Relaxed surfaces of MgCl2 (R-3m)

Miller indices refer to the conventional cell with roughly a = 3.6 Å, c = 17.4 Å. A slab's termination, or an adsorbate's site, needn't be the most stable one. Unless it was free, the lattice is the bulk crystal's, which may come from another functional.

A (11-20) slab (20 Cl and 10 Mg atoms), relaxed in r2SCAN+rVV10:
30
Lattice="6.2766 0 0 2.0922 5.8384 0 0 0 30.627" pbc="T T F"
Cl 1.912 1.204 7.005
Cl 6.457 4.634 7.005
Mg 0 0 7.489
Mg 3.138 0 8.803
Cl 5.187 1.443 9.053
Cl 3.182 4.395 9.053
Cl 2.081 1.341 10.737
Cl 6.288 4.498 10.737
Mg 0 0 10.845
Mg 3.138 0 12.561
Cl 5.228 1.375 12.619
Cl 3.141 4.463 12.619
Mg 0 0 14.428
Cl 2.092 1.365 14.391
Cl 6.276 4.473 14.391
Mg 3.138 0 16.199
Cl 5.231 1.365 16.236
Cl 3.138 4.473 16.236
Cl 2.09 1.375 18.008
Cl 6.279 4.463 18.008
Mg 0 0 18.066
Mg 3.138 0 19.782
Cl 5.219 1.341 19.89
Cl 3.149 4.498 19.89
Cl 2.049 1.443 21.574
Cl 6.32 4.395 21.574
Mg 0 0 21.824
Mg 3.138 0 23.138
Cl 5.05 1.204 23.622
Cl 3.318 4.634 23.622

A (11-20) slab (26 Cl and 13 Mg atoms), relaxed in r2SCAN+rVV10 with the first 9 atoms held:
39
Lattice="6.2766 0 0 2.0922 5.8384 0 0 0 36.0626" pbc="T T F"
Mg 3.138 0 16.219
Cl 5.23 1.367 16.219
Cl 3.138 4.471 16.219
Mg 0 0 18.031
Cl 2.092 1.367 18.031
Cl 6.277 4.471 18.031
Mg 3.138 0 19.843
Cl 5.23 1.367 19.843
Cl 3.138 4.471 19.843
Cl 1.912 1.204 7.005
Cl 6.456 4.634 7.005
Mg 0 0 7.487
Mg 3.138 0 8.803
Cl 5.187 1.444 9.05
Cl 3.182 4.395 9.05
Cl 2.081 1.341 10.737
Cl 6.288 4.498 10.737
Mg 0 0 10.841
Mg 3.138 0 12.564
Cl 5.227 1.376 12.614
Cl 3.141 4.463 12.614
Mg 0 0 14.418
Cl 2.094 1.362 14.398
Cl 6.275 4.476 14.398
Mg 0 0 21.645
Cl 2.094 1.362 21.665
Cl 6.275 4.476 21.665
Cl 5.227 1.376 23.449
Cl 3.141 4.463 23.449
Mg 3.138 0 23.499
Mg 0 0 25.221
Cl 2.081 1.341 25.325
Cl 6.288 4.498 25.325
Cl 5.187 1.444 27.012
Cl 3.182 4.395 27.012
Mg 3.138 0 27.26
Mg 0 0 28.575
Cl 1.912 1.204 29.058
Cl 6.456 4.634 29.058
